Relaxed structures: P63/mmc Ti3AlC2(0001) on P63/mmc Zn(0001)

3 cells of Ti3AlC2(0001) on 4 of Zn(0001), with [01-10] along [11-20]; the film is strained by −1.1% and −1.1% in the plane and +0.7% along its normal. The learned potential PET-MAD placed the film on the substrate, for up to three pairs of terminations. DFT then relaxed up to 6 Å on each side of the interface, with the rest of the substrate held and the rest of the film rigid, and the same atoms of each slab alone.

The interface (6 Al, 12 C, 18 Ti and 20 Zn atoms), relaxed in r2SCAN+rVV10:
56
Lattice="5.2555 0 0 -2.6278 4.5514 0 0 0 40.96" pbc="T T F"
Zn 1.306 0.759 6.552
Zn 3.934 0.759 6.552
Zn -0.008 3.034 6.552
Zn 2.62 3.034 6.552
Zn -0.005 1.516 8.929
Zn 2.623 1.516 8.929
Zn -1.319 3.792 8.929
Zn 1.309 3.792 8.929
Zn 1.314 0.759 11.226
Zn 3.942 0.759 11.226
Zn 0 3.034 11.226
Zn 2.628 3.034 11.226
Zn -0.028 1.521 13.535
Zn 2.623 1.512 13.461
Zn -1.305 3.802 13.497
Zn 1.311 3.771 13.544
Zn 2.797 3.012 15.737
Zn 3.869 0.626 15.793
Zn 1.224 0.882 15.75
Zn 0.021 3.047 15.941
Ti 1.849 0.044 18.153
Ti -0.785 1.617 18.162
Ti 1.78 3.119 18.152
C 3.58 0.085 19.232
C 0.956 1.583 19.221
C -1.694 3.11 19.218
Ti 0.073 0.075 20.521
Ti 2.699 1.594 20.52
Ti 0.072 3.11 20.53
C 1.825 0.075 21.812
C -0.804 1.594 21.812
C 1.822 3.111 21.813
Ti 3.574 0.073 22.895
Ti 0.946 1.59 22.895
Ti -1.681 3.107 22.895
Al 0.072 0.074 25.184
Al 2.7 1.591 25.184
Al 0.072 3.108 25.184
Ti 3.574 0.075 27.473
Ti 0.946 1.592 27.473
Ti -1.681 3.11 27.473
C 1.822 0.075 28.566
C -0.806 1.592 28.566
C 1.822 3.109 28.566
Ti 0.067 0.076 29.86
Ti 2.694 1.593 29.86
Ti 0.067 3.11 29.86
C 3.571 0.073 31.146
C 0.943 1.59 31.146
C -1.684 3.107 31.146
Ti 1.819 0.073 32.246
Ti -0.808 1.591 32.246
Ti 1.819 3.108 32.246
Al 0.075 0.073 34.495
Al 2.703 1.591 34.495
Al 0.075 3.108 34.495

The strained slab of P63/mmc Ti3AlC2(0001) alone (6 Al, 12 C and 18 Ti atoms), relaxed in r2SCAN+rVV10:
36
Lattice="5.2555 0 0 -2.6278 4.5514 0 0 0 30.24" pbc="T T F"
Ti 1.821 0.074 6.965
Ti -0.807 1.591 6.965
Ti 1.821 3.108 6.965
C 3.571 0.071 8.008
C 0.943 1.588 8.008
C -1.685 3.105 8.008
Ti 0.067 0.072 9.334
Ti 2.695 1.589 9.334
Ti 0.067 3.106 9.334
C 1.82 0.072 10.619
C -0.808 1.589 10.619
C 1.82 3.106 10.618
Ti 3.57 0.069 11.702
Ti 0.942 1.586 11.702
Ti -1.686 3.103 11.702
Al 0.068 0.07 13.991
Al 2.695 1.587 13.991
Al 0.068 3.104 13.991
Ti 3.57 0.071 16.28
Ti 0.942 1.588 16.28
Ti -1.686 3.106 16.28
C 1.817 0.071 17.373
C -0.81 1.588 17.373
C 1.817 3.105 17.373
Ti 0.062 0.072 18.666
Ti 2.69 1.589 18.666
Ti 0.062 3.106 18.666
C 3.567 0.069 19.953
C 0.939 1.586 19.953
C -1.689 3.103 19.953
Ti 1.815 0.069 21.053
Ti -0.813 1.587 21.053
Ti 1.815 3.104 21.053
Al 0.071 0.069 23.302
Al 2.699 1.587 23.302
Al 0.071 3.104 23.302
